Relaxed structures: P41212 MgAs4(101) on I-42d CuInSe2(103)

2 cells of MgAs4(101) on 3 of CuInSe2(103), with [010] along [3-1-1]; the film is strained by +2.5% and −2.2% in the plane and +0.0% along its normal. The learned potential PET-MAD placed the film on the substrate, for up to three pairs of terminations. DFT then relaxed up to 6 Å on each side of the interface, with the rest of the substrate held and the rest of the film rigid, and the same atoms of each slab alone.

The interface (160 As, 42 Cu, 42 In, 40 Mg and 84 Se atoms), relaxed in r2SCAN+rVV10:
368
Lattice="2.893 10.4423 0 -17.3581 0 0 0 0 61.44" pbc="T T F"
Se -12.847 4.413 6.789
Se -7.061 4.413 6.789
Se -1.275 4.413 6.789
Se -12.834 0.731 7.585
Se -7.048 0.731 7.585
Se -1.262 0.731 7.585
Cu -14.365 5.796 7.654
Cu -8.579 5.796 7.654
Cu -2.793 5.796 7.654
Cu -14.036 2.751 8
Cu -8.25 2.751 8
Cu -2.464 2.751 8
In -11.122 9.316 8.729
In -5.336 9.316 8.729
In 0.45 9.316 8.729
Se -10.069 6.925 8.905
Se -4.283 6.925 8.905
Se 1.503 6.925 8.905
In -11.678 4.821 9.027
In -5.892 4.821 9.027
In -0.106 4.821 9.027
Se -15.931 2.701 9.432
Se -10.145 2.701 9.432
Se -4.359 2.701 9.432
Cu -11.813 0.83 9.738
Cu -6.027 0.83 9.738
Cu -0.241 0.83 9.738
Se -13.191 9.345 10.297
Se -7.405 9.345 10.297
Se -1.619 9.345 10.297
Cu -14.362 7.281 10.788
Cu -8.576 7.281 10.788
Cu -2.79 7.281 10.788
Se -12.993 5.368 11.241
Se -7.207 5.368 11.241
Se -1.421 5.368 11.241
In -14.495 3.25 11.525
In -8.709 3.25 11.525
In -2.923 3.25 11.525
Se -12.84 1.246 11.911
Se -7.054 1.246 11.911
Se -1.268 1.246 11.911
In -11.572 9.687 12.347
In -5.786 9.687 12.347
In 0 9.687 12.347
Se -10.126 7.532 12.652
Se -4.34 7.532 12.652
Se 1.446 7.532 12.652
Cu -11.572 5.668 13.151
Cu -5.786 5.668 13.151
Cu 0 5.668 13.151
Se -16.086 3.658 13.553
Se -10.3 3.658 13.553
Se -4.514 3.658 13.553
Cu -11.572 1.649 13.956
Cu -5.786 1.649 13.956
Cu 0 1.649 13.956
Se -13.019 10.227 14.455
Se -7.233 10.227 14.455
Se -1.447 10.227 14.455
In -14.465 8.072 14.76
In -8.679 8.072 14.76
In -2.893 8.072 14.76
Se -12.844 6.063 15.162
Se -7.058 6.063 15.162
Se -1.272 6.063 15.162
In -14.465 4.053 15.564
In -8.679 4.053 15.564
In -2.893 4.053 15.564
Se -13.019 1.898 15.869
Se -7.233 1.898 15.869
Se -1.447 1.898 15.869
Cu -14.465 0.034 16.369
Cu -8.679 0.034 16.369
Cu -2.893 0.034 16.369
Se -10.3 8.467 16.771
Se -4.514 8.467 16.771
Se 1.272 8.467 16.771
Cu -11.572 6.458 17.173
Cu -5.786 6.458 17.173
Cu 0 6.458 17.173
Se -15.912 4.593 17.672
Se -10.126 4.593 17.672
Se -4.34 4.593 17.672
In -11.572 2.439 17.977
In -5.786 2.439 17.977
In 0 2.439 17.977
Se -15.737 0.429 18.38
Se -9.951 0.429 18.38
Se -4.165 0.429 18.38
In -14.465 8.862 18.782
In -8.679 8.862 18.782
In -2.893 8.862 18.782
Se -13.019 6.707 19.087
Se -7.233 6.707 19.087
Se -1.447 6.707 19.087
Cu -14.465 4.843 19.586
Cu -8.679 4.843 19.586
Cu -2.893 4.843 19.586
Se -13.193 2.834 19.988
Se -7.407 2.834 19.988
Se -1.621 2.834 19.988
Cu -14.465 0.824 20.39
Cu -8.679 0.824 20.39
Cu -2.893 0.824 20.39
Se -10.126 9.402 20.89
Se -4.34 9.402 20.89
Se 1.446 9.402 20.89
In -11.572 7.248 21.195
In -5.786 7.248 21.195
In 0 7.248 21.195
Se -15.737 5.238 21.597
Se -9.951 5.238 21.597
Se -4.165 5.238 21.597
In -11.572 3.229 21.999
In -5.786 3.229 21.999
In 0 3.229 21.999
Se -15.912 1.074 22.304
Se -10.126 1.074 22.304
Se -4.339 1.074 22.304
Cu -14.465 9.652 22.804
Cu -8.679 9.652 22.804
Cu -2.893 9.652 22.804
Se -13.193 7.643 23.206
Se -7.407 7.643 23.206
Se -1.621 7.643 23.206
Cu -2.8 5.599 23.529
Cu -8.693 5.64 23.634
Cu -14.571 5.71 23.694
Se -13.132 3.789 24.044
Se -1.428 3.742 24.116
Se -7.221 3.769 24.105
In -14.575 1.638 24.5
In -8.691 1.611 24.47
In -2.918 1.594 24.492
Se -10.134 9.971 24.648
Se -4.165 10.041 24.748
Se 1.566 9.998 24.752
In -5.716 7.963 25.141
In -11.717 7.994 25.346
In -0.048 7.977 25.316
Se -4.153 5.944 25.432
Se -10.124 5.894 25.557
Se 1.501 5.928 25.727
Cu -5.491 3.987 25.764
Cu -11.747 4.174 25.94
Cu -0.122 4.188 26.106
Se -10.536 2.094 26.243
Se -16.27 2.081 26.48
Cu -8.722 10.31 26.513
Se -4.351 2.051 26.589
Cu -2.723 10.439 26.642
Cu -0.192 0.007 26.819
Se -7.306 8.402 27.175
Se -13.187 8.626 27.362
Se -1.397 8.617 27.398
In -8.576 6.046 27.698
Se -6.374 4.722 27.804
In -3.166 6.68 27.902
Se -12.86 4.444 28.026
Se -1.44 4.664 28.027
Se -7.433 0.507 28.167
In -14.565 6.515 28.153
Se -13.156 0.134 28.366
In -14.5 2.322 28.387
In -10.063 0.79 28.469
Se -1.71 0.19 28.67
In -2.833 2.701 29.021
Mg -5.375 8.452 29.231
Mg -7.282 2.801 29.338
As -9.276 4.61 29.84
As 0.916 5.687 29.989
As 0.025 0.848 30.196
As -7.499 9.542 30.419
Mg -11.72 4.101 30.527
As -5.091 3.661 30.59
As -12.664 8.076 30.576
Mg -10.182 9.256 30.619
As -3.224 9.314 30.742
As -14.044 2.932 30.911
As -5.859 6.03 31.012
As 0 7.552 31.196
As -7.343 0.89 31.468
As -1.433 2.329 31.473
As -3.386 0.913 31.942
As -8.139 5.355 31.862
As -1.925 6.199 31.876
As -14.154 9.475 31.891
As -15.635 4.383 31.974
As -12.377 6.218 32.094
As -13.852 0.901 32.204
As -9.517 0.169 32.354
As -10.482 2.399 32.5
As -9 7.573 32.48
As -4.582 2.879 32.837
As -3.201 8.072 32.826
As -5.24 6.781 33.252
As -15.847 0.505 33.461
As -14.317 5.789 33.453
As -6.558 1.672 33.606
Mg 1.444 7.983 33.565
Mg 0.004 2.827 33.692
As -12.41 1.912 33.916
As -10.929 7.092 33.87
As -1.649 4.982 33.997
As -0.193 10.137 34.027
Mg -8.624 3.401 34.186
Mg -7.177 8.525 34.24
Mg -4.154 4.817 34.907
Mg -2.698 9.976 34.96
As -10.652 5.021 35.079
As -9.21 10.256 35.078
As -1.749 1.242 35.322
As -0.303 6.463 35.322
Mg -13.185 4.266 35.488
Mg -11.738 9.487 35.488
As -15.711 3.398 35.752
As -6.713 4.454 35.757
As -14.265 8.62 35.752
As -5.267 9.675 35.757
As -9.094 1.415 36.358
As -7.647 6.636 36.358
As -3.116 2.805 36.595
As -1.669 8.027 36.595
As -15.407 1.415 37.144
As -5.045 1.47 37.07
As 0.202 4.805 37.107
As -13.96 6.637 37.144
As -3.598 6.691 37.07
As 1.649 10.026 37.107
As -11.278 0.665 37.192
As -9.832 5.887 37.192
As -12.132 2.905 37.621
As -10.686 8.127 37.621
As -6.388 3.391 37.917
As -4.941 8.612 37.917
As 0.02 1.059 38.549
As -8.34 2.122 38.547
As 1.466 6.28 38.549
As -6.893 7.343 38.547
Mg -1.6 3.294 38.777
Mg -0.154 8.515 38.777
As -14.095 2.433 38.956
As -12.649 7.654 38.956
As -4.737 0.248 39.149
As -3.291 5.469 39.149
Mg -10.29 3.909 39.32
Mg -8.844 9.13 39.32
Mg -7.264 0.086 40.059
Mg -5.817 5.307 40.059
As -13.752 0.367 40.175
As -12.305 5.588 40.175
As -3.405 1.785 40.435
As -1.958 7.006 40.435
Mg -14.841 4.809 40.602
Mg -13.394 10.03 40.602
As -0.009 3.942 40.866
As -8.369 4.997 40.871
As 1.437 9.163 40.866
As -6.923 10.218 40.871
As -10.749 1.958 41.472
As -9.303 7.18 41.472
As -4.771 3.349 41.708
As -3.325 8.57 41.708
As -2.9 0.127 42.22
As -6.701 2.014 42.183
As -1.453 5.348 42.22
As -5.254 7.235 42.183
As -12.934 1.209 42.306
As 0.296 1.959 42.257
As -11.488 6.43 42.306
As 1.742 7.18 42.257
As -13.788 3.449 42.735
As -12.341 8.67 42.735
As -8.043 3.934 43.031
As -6.597 9.155 43.031
As -1.636 1.602 43.663
As -9.996 2.666 43.661
As -0.19 6.823 43.663
As -8.549 7.887 43.661
Mg -3.256 3.837 43.89
Mg -1.81 9.058 43.89
As -15.751 2.976 44.069
As -14.305 8.197 44.069
As -6.393 0.791 44.263
As -4.947 6.012 44.263
Mg -11.946 4.452 44.433
Mg -10.5 9.674 44.433
Mg -8.92 0.629 45.172
Mg -7.473 5.85 45.172
As -15.408 0.91 45.288
As -13.961 6.131 45.288
As -5.061 2.329 45.549
As -3.614 7.55 45.549
Mg -0.585 0.131 45.715
Mg 0.862 5.352 45.715
As -11.472 0.319 45.984
As -1.665 4.485 45.979
As -10.025 5.54 45.984
As -0.219 9.706 45.979
As -12.405 2.502 46.586
As -10.959 7.723 46.586
As -6.427 3.892 46.822
As -4.981 9.113 46.822
As -4.556 0.67 47.334
As -8.357 2.557 47.297
As -3.109 5.891 47.334
As -6.91 7.778 47.297
As -14.59 1.752 47.42
As -1.36 2.502 47.371
As -13.144 6.973 47.42
As 0.086 7.723 47.371
As -15.444 3.992 47.849
As -13.997 9.213 47.849
As -9.699 4.478 48.145
As -8.253 9.699 48.145
As -3.292 2.145 48.776
As -11.651 3.209 48.775
As -1.846 7.367 48.776
As -10.205 8.43 48.775
Mg -4.912 4.38 49.004
Mg -3.466 9.602 49.004
As -0.049 3.519 49.183
As 1.397 8.74 49.183
As -8.049 1.334 49.376
As -6.603 6.555 49.376
Mg -13.647 4.933 49.596
Mg -12.201 10.154 49.596
Mg -10.605 1.204 50.261
Mg -9.158 6.425 50.261
As 0.259 1.437 50.421
As 1.706 6.658 50.421
As -6.681 2.892 50.572
As -5.235 8.113 50.572
Mg -2.248 0.754 50.877
Mg -0.801 5.975 50.877
As -13.127 0.733 51.093
As -3.337 5.115 51.131
As -11.68 5.954 51.093
As -1.891 10.336 51.131
As -8.131 4.418 51.716
As -6.685 9.639 51.716
As -14.052 2.904 51.757
As -12.605 8.126 51.757
As -6.188 1.385 52.461
As -9.821 2.869 52.484
As -3.087 3.078 52.481
As -4.741 6.606 52.461
As -8.374 8.09 52.484
As -1.641 8.299 52.481
As -16.238 2.132 52.582
As -14.791 7.353 52.582
As 0.536 4.465 53.012
As 1.982 9.686 53.012
As -11.307 4.739 53.181
As -9.861 9.96 53.181
As -1.665 4.776 53.548
As -0.218 9.997 53.548
Mg -6.606 5.046 53.718
Mg -5.16 10.267 53.718
As -4.972 2.833 53.993
As -13.308 3.625 53.959
As -3.525 8.054 53.993
As -11.862 8.846 53.959
Mg -11.68 1.589 54.45
Mg -10.233 6.811 54.45
As -9.178 2.028 54.691
As -7.731 7.249 54.691

The strained slab of P41212 MgAs4(101) alone (160 As and 40 Mg atoms), relaxed in r2SCAN+rVV10:
200
Lattice="2.893 10.4423 0 -17.3581 0 0 0 0 38.4" pbc="T T F"
As -9.195 4.905 6.708
As -7.745 10.121 6.703
Mg -7.47 3.028 7.016
Mg -6.013 8.249 7.01
As -13.905 2.858 7.442
As -12.459 8.083 7.441
As -5.016 3.891 7.533
As -3.558 9.115 7.523
Mg -11.358 3.829 7.713
Mg -9.913 9.049 7.704
As -16.983 1.006 7.906
As -15.538 6.209 7.886
As -7.538 0.705 8.298
As -1.513 2.347 8.339
As -6.094 5.931 8.3
As -0.061 7.564 8.33
As -3.407 0.914 8.836
As -1.954 6.131 8.826
As -15.412 4.02 8.938
As -13.962 9.246 8.94
As -9.83 0.07 8.966
As -13.618 0.959 8.954
As -8.385 5.297 8.971
As -12.171 6.184 8.956
As -10.423 2.33 9.647
As -8.98 7.558 9.647
As -4.73 2.826 9.704
As -3.277 8.043 9.693
As -15.685 0.601 10.186
As -14.247 5.832 10.173
As -6.693 1.559 10.409
As -5.242 6.786 10.407
Mg -0.056 2.817 10.619
Mg 1.391 8.041 10.607
As -12.433 1.916 10.88
As -10.988 7.14 10.882
As -1.645 4.97 10.952
As -0.199 10.191 10.955
Mg -8.599 3.382 11.197
Mg -7.15 8.604 11.194
Mg -4.163 4.727 11.835
Mg -2.715 9.949 11.838
As -10.687 5.04 12.036
As -9.24 10.26 12.037
As -1.747 1.243 12.278
As -0.301 6.464 12.278
Mg -13.183 4.267 12.445
Mg -11.736 9.488 12.445
As -15.71 3.399 12.709
As -6.712 4.455 12.714
As -14.263 8.621 12.709
As -5.265 9.676 12.714
As -9.092 1.416 13.315
As -7.645 6.637 13.315
As -3.114 2.806 13.551
As -1.667 8.028 13.551
As -5.043 1.471 14.026
As -3.597 6.692 14.026
As -11.277 0.667 14.149
As -15.405 1.416 14.1
As 0.204 4.806 14.063
As -9.83 5.888 14.149
As -13.959 6.638 14.1
As 1.651 10.027 14.063
As -12.13 2.906 14.578
As -10.684 8.128 14.578
As -6.386 3.392 14.874
As -4.939 8.613 14.874
As 0.021 1.06 15.506
As -8.338 2.123 15.504
As 1.468 6.281 15.506
As -6.892 7.344 15.504
Mg -1.599 3.295 15.733
Mg -0.152 8.516 15.733
As -14.094 2.434 15.912
As -12.647 7.655 15.912
As -4.736 0.249 16.105
As -3.289 5.47 16.105
Mg -10.289 3.91 16.276
Mg -8.842 9.131 16.276
Mg -7.262 0.087 17.015
Mg -5.816 5.308 17.015
As -13.75 0.368 17.131
As -12.304 5.589 17.131
As -3.403 1.786 17.392
As -1.957 7.008 17.392
Mg -14.839 4.81 17.558
Mg -13.392 10.031 17.558
As -0.008 3.943 17.822
As -8.368 4.998 17.827
As 1.439 9.164 17.822
As -6.921 10.219 17.827
As -10.748 1.96 18.428
As -9.301 7.181 18.428
As -4.77 3.35 18.665
As -3.323 8.571 18.665
As -6.699 2.014 19.14
As -5.253 7.236 19.14
As -2.898 0.128 19.177
As 0.297 1.96 19.214
As -1.452 5.349 19.177
As 1.744 7.181 19.214
As -12.933 1.21 19.263
As -11.486 6.431 19.263
As -13.786 3.45 19.692
As -12.34 8.671 19.692
As -8.042 3.935 19.987
As -6.595 9.156 19.987
As -1.635 1.603 20.619
As -9.994 2.667 20.617
As -0.188 6.824 20.619
As -8.547 7.888 20.617
Mg -3.255 3.838 20.847
Mg -1.808 9.059 20.847
As -15.75 2.977 21.026
As -14.303 8.198 21.026
As -6.392 0.792 21.219
As -4.945 6.013 21.219
Mg -11.945 4.453 21.39
Mg -10.498 9.675 21.39
Mg -8.918 0.63 22.129
Mg -7.471 5.851 22.129
As -15.406 0.911 22.245
As -13.96 6.132 22.245
As -5.059 2.33 22.505
As -3.613 7.551 22.505
Mg -0.583 0.132 22.672
Mg 0.863 5.353 22.672
As -11.47 0.32 22.941
As -1.663 4.486 22.936
As -10.024 5.541 22.941
As -0.217 9.707 22.936
As -12.404 2.503 23.542
As -10.957 7.724 23.542
As -6.426 3.893 23.779
As -4.979 9.114 23.779
As -4.554 0.671 24.291
As -1.359 2.503 24.328
As -8.355 2.558 24.253
As -3.108 5.893 24.291
As 0.088 7.724 24.328
As -6.909 7.779 24.253
As -14.589 1.753 24.376
As -13.142 6.974 24.376
As -15.442 3.993 24.805
As -13.996 9.214 24.805
As -9.698 4.479 25.101
As -8.251 9.7 25.101
As -3.291 2.146 25.733
As -11.65 3.21 25.731
As -1.844 7.368 25.733
As -10.203 8.431 25.731
Mg -4.91 4.381 25.96
Mg -3.464 9.603 25.96
As -0.048 3.52 26.14
As 1.399 8.741 26.14
As -8.048 1.335 26.333
As -6.601 6.556 26.333
Mg -13.646 4.934 26.552
Mg -12.199 10.155 26.552
Mg -10.603 1.205 27.218
Mg -9.157 6.426 27.218
As 0.261 1.438 27.377
As 1.707 6.659 27.377
As -6.68 2.893 27.529
As -5.233 8.114 27.529
Mg -2.246 0.755 27.834
Mg -0.8 5.976 27.834
As -13.125 0.734 28.049
As -11.679 5.955 28.049
As -3.336 5.116 28.087
As -1.889 10.337 28.087
As -14.05 2.905 28.714
As -8.13 4.419 28.673
As -12.604 8.127 28.714
As -6.683 9.64 28.673
As -6.186 1.386 29.417
As -9.819 2.87 29.441
As -3.085 3.079 29.437
As -4.74 6.607 29.417
As -8.373 8.091 29.441
As -1.639 8.3 29.437
As -16.236 2.133 29.538
As -14.79 7.354 29.538
As 0.537 4.465 29.968
As 1.984 9.687 29.968
As -11.306 4.74 30.137
As -9.859 9.961 30.137
As -1.663 4.777 30.505
As -0.217 9.998 30.505
Mg -6.605 5.047 30.675
Mg -5.158 10.268 30.675
As -4.97 2.834 30.95
As -13.307 3.626 30.915
As -3.524 8.055 30.95
As -11.86 8.847 30.915
Mg -11.678 1.59 31.407
Mg -10.232 6.811 31.407
As -9.176 2.029 31.648
As -7.73 7.25 31.648

The interface (160 As, 42 Cu, 42 In, 40 Mg and 84 Se atoms), relaxed in r2SCAN+rVV10:
368
Lattice="2.893 10.4423 0 -17.3581 0 0 0 0 61.44" pbc="T T F"
Se -9.922 6.345 6.626
Se -4.136 6.345 6.626
Se 1.65 6.345 6.626
Se -15.75 2.144 7.449
Se -9.964 2.144 7.449
Se -4.178 2.144 7.449
In -11.086 4.49 7.685
In -5.3 4.49 7.685
In 0.486 4.49 7.685
Se -13.062 8.426 8.353
Se -7.276 8.426 8.353
Se -1.49 8.426 8.353
In -16.974 0.287 8.679
In -11.188 0.287 8.679
In -5.402 0.287 8.679
Cu -14.662 6.506 8.725
Cu -8.875 6.506 8.725
Cu -3.089 6.506 8.725
Se -13.177 4.542 9.243
Se -7.391 4.542 9.243
Se -1.605 4.542 9.243
Cu -14.594 2.543 9.524
Cu -8.807 2.543 9.524
Cu -3.021 2.543 9.524
Se -13.174 0.664 10.234
Se -7.388 0.664 10.234
Se -1.602 0.664 10.234
In -11.587 8.8 10.443
In -5.801 8.8 10.443
In -0.015 8.8 10.443
Se -9.935 6.852 10.889
Se -4.149 6.852 10.889
Se 1.637 6.852 10.889
In -11.609 4.88 11.295
In -5.823 4.88 11.295
In -0.037 4.88 11.295
Se -15.912 2.746 11.569
Se -10.126 2.746 11.569
Se -4.34 2.746 11.569
Cu -11.575 0.86 12.045
Cu -5.789 0.86 12.045
Cu -0.003 0.86 12.045
Se -13.193 9.291 12.489
Se -7.407 9.291 12.489
Se -1.621 9.291 12.489
Cu -14.465 7.282 12.891
Cu -8.679 7.282 12.891
Cu -2.893 7.282 12.891
Se -13.019 5.418 13.39
Se -7.233 5.418 13.39
Se -1.447 5.418 13.39
In -14.465 3.263 13.695
In -8.679 3.263 13.695
In -2.893 3.263 13.695
Se -12.844 1.254 14.097
Se -7.058 1.254 14.097
Se -1.272 1.254 14.097
In -11.572 9.687 14.499
In -5.786 9.687 14.499
In 0 9.687 14.499
Se -10.126 7.532 14.804
Se -4.34 7.532 14.804
Se 1.446 7.532 14.804
Cu -11.572 5.668 15.304
Cu -5.786 5.668 15.304
Cu 0 5.668 15.304
Se -16.086 3.658 15.706
Se -10.3 3.658 15.706
Se -4.514 3.658 15.706
Cu -11.572 1.649 16.108
Cu -5.786 1.649 16.108
Cu 0 1.649 16.108
Se -13.019 10.227 16.608
Se -7.233 10.227 16.608
Se -1.447 10.227 16.608
In -14.465 8.072 16.913
In -8.679 8.072 16.913
In -2.893 8.072 16.913
Se -12.844 6.063 17.315
Se -7.058 6.063 17.315
Se -1.272 6.063 17.315
In -14.465 4.053 17.717
In -8.679 4.053 17.717
In -2.893 4.053 17.717
Se -13.019 1.898 18.022
Se -7.233 1.898 18.022
Se -1.447 1.898 18.022
Cu -14.465 0.034 18.521
Cu -8.679 0.034 18.521
Cu -2.893 0.034 18.521
Se -10.3 8.467 18.923
Se -4.514 8.467 18.923
Se 1.272 8.467 18.923
Cu -11.572 6.458 19.326
Cu -5.786 6.458 19.326
Cu 0 6.458 19.326
Se -15.912 4.593 19.825
Se -10.126 4.593 19.825
Se -4.34 4.593 19.825
In -11.572 2.439 20.13
In -5.786 2.439 20.13
In 0 2.439 20.13
Se -15.737 0.429 20.532
Se -9.951 0.429 20.532
Se -4.165 0.429 20.532
In -14.465 8.862 20.934
In -8.679 8.862 20.934
In -2.893 8.862 20.934
Se -13.019 6.707 21.239
Se -7.233 6.707 21.239
Se -1.447 6.707 21.239
Cu -14.465 4.843 21.739
Cu -8.679 4.843 21.739
Cu -2.893 4.843 21.739
Se -13.193 2.834 22.141
Se -7.407 2.834 22.141
Se -1.621 2.834 22.141
Cu -14.465 0.824 22.543
Cu -8.679 0.824 22.543
Cu -2.893 0.824 22.543
Se -10.126 9.402 23.042
Se -4.34 9.402 23.042
Se 1.446 9.402 23.042
In -11.572 7.248 23.347
In -5.786 7.248 23.347
In 0 7.248 23.347
Se -10.042 5.183 23.654
Se -15.725 5.249 23.8
Se -4.136 5.255 23.8
In -5.759 3.221 24.14
In -11.636 3.212 24.211
In 0.006 3.233 24.165
Se -10.127 1.076 24.448
Se -4.308 1.058 24.427
Se -15.877 1.108 24.489
Cu -2.829 9.627 24.937
Cu -8.684 9.695 24.936
Cu -14.437 9.681 24.981
Se -7.632 7.551 25.119
Se -13.231 7.631 25.312
Se -1.56 7.609 25.457
Cu -9.051 5.672 25.768
Cu -14.599 5.7 25.945
Cu -2.973 5.665 25.908
Se -7.445 3.838 26.062
Se -1.445 3.775 26.302
Se -12.978 3.874 26.35
In -8.615 1.538 26.537
In -2.824 1.569 26.558
In -14.36 1.664 26.602
Se -4.339 9.774 26.821
Se -9.971 10.02 26.886
In 0.462 7.704 27.106
Se 1.68 10.003 27.05
In -6.115 7.709 27.151
In -11.965 8.253 27.614
Cu 0.436 3.872 27.716
Se -10.232 6.287 27.687
Cu -5.776 4.113 27.765
Se -4.305 5.983 27.887
Se -4.882 1.808 28.035
Se -15.641 5.779 28.118
Cu -13.627 10.146 28.239
Cu -11.428 4.368 28.28
Se -10.431 2.128 28.441
Cu -2.847 10.096 28.609
Se -15.879 1.967 28.703
Cu -11.512 0.015 28.858
As -6.909 8.817 29.323
As -7.426 4.213 29.543
Mg -4.322 8.061 29.795
Mg -5.127 2.986 30.233
As -8.476 7.261 30.253
As -9.004 2.463 30.368
As -1.84 9.032 30.439
As -2.808 3.971 30.548
As -12.222 4.612 30.524
Mg -12.739 9.17 30.522
As -10.235 10.128 30.585
Mg -15.044 3.43 30.753
As -2.066 1.686 31.041
As -0.865 6.843 30.995
As -8.292 0.294 31.206
As -7.213 5.613 31.522
As 1.316 7.701 31.734
As -12.117 6.785 31.806
As -4.965 6.534 31.902
As -6.349 1.484 32.023
As -13.495 1.567 32.048
As -10.487 3.689 31.972
As 0.023 2.392 32.072
As -8.907 8.786 32.1
As -16.717 0.113 32.536
As -15.452 5.509 32.454
As -3.451 4.754 32.739
As -2.077 10.014 32.672
As -3.025 0.931 33.203
As -11.488 1.966 33.31
As -1.622 6.246 33.273
As -10.235 7.172 33.311
Mg -6.981 10.181 33.497
Mg -8.56 4.992 33.678
As -13.388 5.833 33.68
As -14.744 0.524 33.871
As -5.315 7.935 33.858
As -6.746 2.795 34.01
Mg 1.621 9.441 34.036
Mg 0.171 4.273 34.111
Mg -4.196 2.885 34.823
Mg -2.781 8.164 34.807
As -15.089 2.637 35.003
As -13.676 7.873 34.987
As -8.111 1.226 35.242
As -6.665 6.447 35.242
Mg -12.587 3.423 35.408
Mg -11.141 8.645 35.408
As -1.7 3.236 35.677
As -10.06 4.291 35.672
As -0.254 8.457 35.677
As -8.614 9.512 35.672
As -0.767 1.053 36.278
As 0.68 6.274 36.278
As -5.298 4.884 36.515
As -3.852 10.105 36.515
As -4.815 0.998 36.99
As -8.616 2.884 37.027
As -3.369 6.219 36.99
As -7.17 8.105 37.027
As -11.812 1.052 37.064
As -15.94 1.802 37.112
As -10.365 6.274 37.064
As -14.493 7.023 37.112
As -13.64 4.784 37.542
As -12.193 10.005 37.542
As -2.026 4.298 37.837
As -0.58 9.519 37.837
As -1.52 0.346 38.467
As -9.88 1.409 38.469
As -0.074 5.567 38.467
As -8.433 6.63 38.469
Mg -6.813 4.395 38.697
Mg -5.367 9.617 38.697
As -13.123 0.035 38.876
As -11.676 5.256 38.876
As -5.123 2.22 39.069
As -3.676 7.442 39.069
Mg -15.481 3.78 39.24
Mg -14.035 9.001 39.24
Mg -2.596 2.382 39.979
Mg -1.15 7.603 39.979
As -13.466 2.101 40.095
As -12.02 7.322 40.095
As -6.455 0.682 40.355
As -5.009 5.904 40.355
Mg -10.931 2.88 40.522
Mg -9.485 8.101 40.522
As -0.044 2.692 40.791
As -8.404 3.747 40.786
As 1.402 7.913 40.791
As -6.958 8.968 40.786
As -16.469 0.509 41.392
As -15.022 5.731 41.392
As -3.642 4.34 41.628
As -2.196 9.561 41.628
As -3.159 0.454 42.103
As -6.96 2.341 42.14
As -1.713 5.676 42.103
As -5.514 7.562 42.14
As -10.156 0.509 42.177
As -14.284 1.259 42.226
As -8.709 5.73 42.177
As -12.837 6.48 42.226
As -11.984 4.24 42.655
As -10.537 9.461 42.655
As -0.37 3.755 42.951
As 1.076 8.976 42.951
As -8.224 0.866 43.583
As -15.776 5.024 43.581
As -6.777 6.087 43.583
As -14.33 10.245 43.581
Mg -5.157 3.852 43.81
Mg -3.711 9.073 43.81
As -10.02 4.713 43.99
As -8.574 9.934 43.99
As -3.467 1.677 44.183
As -2.02 6.898 44.183
Mg -13.825 3.237 44.353
Mg -12.379 8.458 44.353
Mg -0.941 1.839 45.092
Mg 0.506 7.06 45.092
As -11.81 1.558 45.209
As -10.364 6.779 45.209
As -4.799 0.139 45.469
As -3.353 5.36 45.469
Mg -9.275 2.337 45.635
Mg -7.829 7.558 45.635
As -15.746 2.149 45.905
As -6.748 3.204 45.9
As -14.3 7.37 45.905
As -5.302 8.425 45.9
As -13.366 5.187 46.506
As -11.92 10.408 46.506
As -1.986 3.797 46.742
As -0.54 9.018 46.742
As -0.057 5.132 47.217
As 1.39 10.353 47.217
As -12.628 0.716 47.34
As -5.304 1.798 47.254
As -7.053 5.187 47.291
As -11.181 5.937 47.34
As -3.858 7.019 47.254
As -5.607 10.408 47.291
As -10.328 3.697 47.769
As -8.881 8.918 47.769
As -16.072 3.212 48.065
As -14.626 8.433 48.065
As -6.568 0.322 48.697
As -14.12 4.48 48.695
As -5.121 5.544 48.697
As -12.674 9.701 48.695
Mg -3.501 3.309 48.924
Mg -2.055 8.53 48.924
As -8.364 4.17 49.103
As -6.918 9.391 49.103
As -1.811 1.134 49.296
As -0.364 6.355 49.296
Mg -12.21 2.663 49.474
Mg -10.764 7.884 49.474
Mg -16.628 1.135 50.274
Mg -15.181 6.356 50.274
As -10.158 0.969 50.423
As -8.711 6.19 50.423
As -1.717 4.831 50.519
As -0.27 10.052 50.519
Mg -7.549 1.803 50.691
Mg -6.102 7.024 50.691
As -14.136 1.653 51.068
As -5.071 2.784 51.083
As -12.689 6.874 51.068
As -3.624 8.005 51.083
As -0.161 3.336 51.641
As -11.953 4.585 51.567
As 1.285 8.557 51.641
As -10.507 9.806 51.567
As -3.638 1.256 52.326
As -2.191 6.477 52.326
As -5.266 4.878 52.381
As -9.77 5.175 52.385
As -3.819 10.099 52.381
As -8.324 10.396 52.385
As -15.806 4.779 52.453
As -14.36 10.001 52.453
As -8.321 3.216 52.91
As -6.875 8.437 52.91
As -14.643 2.802 53.222
As -13.196 8.023 53.222
Mg -2.088 3.147 53.258
Mg -0.642 8.368 53.258
As -12.654 4.088 53.84
As -11.207 9.309 53.84
As -4.912 0.029 53.968
Mg -11.121 2.028 53.993
As -3.466 5.25 53.968
Mg -9.674 7.249 53.993
As -6.755 4.551 54.294
As -5.309 9.772 54.294
As -8.754 1.672 54.864
As -7.307 6.893 54.864
